Relaxed structures: P63/mmc InSe(0001) on R-3m Ba2NF(01-12)

2 cells of InSe(0001) on 1 of Ba2NF(01-12), with [11-20] along [2-1-10]; the film is strained by −0.2% and −1.2% in the plane and +0.5% along its normal. The learned potential PET-MAD placed the film on the substrate, for up to three pairs of terminations. DFT then relaxed up to 6 Å on each side of the interface, with the rest of the substrate held and the rest of the film rigid, and the same atoms of each slab alone.

The interface (14 Ba, 7 F, 12 In, 7 N and 12 Se atoms), relaxed in r2SCAN+rVV10:
52
Lattice="3.9768 0 0 0 6.9592 0 0 0 60.48" pbc="T T F"
Ba 1.991 1.619 6.502
N 3.967 0.681 7.784
F 1.989 3.674 8.124
Ba 1.988 6.204 9.192
Ba 3.972 2.483 9.71
F 0.01 4.967 10.979
N 1.993 1.31 11.199
Ba 0 0.239 12.701
Ba 1.988 3.454 12.794
N 0 2.414 14.373
F 1.988 5.894 14.373
Ba 1.988 1.375 15.952
Ba 0 4.59 16.045
F 0 0.071 17.624
N 1.988 3.55 17.624
Ba 0 2.511 19.203
Ba 1.988 5.726 19.296
F 1.988 1.207 20.875
N 0 4.687 20.875
Ba 1.988 3.647 22.454
Ba 0 6.862 22.547
N 1.992 5.815 24.018
F 0.012 2.163 24.241
Ba 0.006 4.642 25.557
Ba 1.991 0.981 26.071
F 1.996 3.532 27.063
N 0.012 6.487 27.37
Ba 2.003 5.562 28.763
Se 2.028 3.113 31.53
Se 0.033 6.568 31.588
In 2.022 0.832 32.9
In 0.039 4.239 32.892
In 2.031 0.79 35.674
In 0.042 4.256 35.674
Se 2.03 3.092 36.947
Se 0.042 6.572 36.947
Se 2.033 0.786 40.089
Se 0.044 4.265 40.089
In 2.033 3.096 41.374
In 0.044 6.576 41.374
In 2.031 3.104 44.166
In 0.043 6.583 44.166
Se 2.032 0.792 45.449
Se 0.044 4.272 45.449
Se 2.031 3.099 48.594
Se 0.042 6.578 48.594
In 2.03 0.788 49.877
In 0.042 4.268 49.877
In 2.041 0.781 52.671
In 0.052 4.261 52.671
Se 2.041 3.092 53.956
Se 0.052 6.571 53.956

The slab of R-3m Ba2NF(01-12) alone (14 Ba, 7 F and 7 N atoms), relaxed in r2SCAN+rVV10:
28
Lattice="3.9768 0 0 0 6.9592 0 0 0 35.84" pbc="T T F"
Ba 1.991 1.619 6.797
N 3.967 0.681 8.079
F 1.989 3.674 8.42
Ba 1.988 6.204 9.487
Ba 3.972 2.483 10.006
F 0.01 4.967 11.274
N 1.993 1.31 11.494
Ba 0 0.239 12.996
Ba 1.988 3.454 13.089
N 0 2.414 14.668
F 1.988 5.894 14.668
Ba 1.988 1.375 16.247
Ba 0 4.59 16.34
F 0 0.071 17.919
N 1.988 3.55 17.919
Ba 0 2.511 19.498
Ba 1.988 5.726 19.591
F 1.988 1.207 21.17
N 0 4.687 21.17
Ba 1.988 3.647 22.75
Ba 0 6.862 22.842
N 1.989 5.822 24.377
F 0.001 2.109 24.599
Ba 0.001 4.588 25.838
Ba 1.99 0.909 26.307
F 1.99 3.462 27.4
N 0.002 6.391 27.746
Ba 1.988 5.473 29.024

The strained slab of P63/mmc InSe(0001) alone (12 In and 12 Se atoms), relaxed in r2SCAN+rVV10:
24
Lattice="3.9768 0 0 0 6.9592 0 0 0 35.84" pbc="T T F"
Se 2.038 3.091 6.736
Se 0.05 6.571 6.736
In 2.039 0.78 8.022
In 0.05 4.26 8.022
In 2.03 0.787 10.813
In 0.041 4.266 10.814
Se 2.03 3.097 12.095
Se 0.041 6.577 12.095
Se 2.032 0.791 15.238
Se 0.044 4.27 15.238
In 2.032 3.101 16.523
In 0.044 6.581 16.523
In 2.031 3.109 19.315
In 0.042 6.588 19.315
Se 2.032 0.797 20.598
Se 0.043 4.277 20.598
Se 2.03 3.104 23.743
Se 0.042 6.583 23.743
In 2.03 0.793 25.026
In 0.041 4.273 25.026
In 2.04 0.786 27.82
In 0.052 4.266 27.82
Se 2.04 3.097 29.104
Se 0.051 6.576 29.104
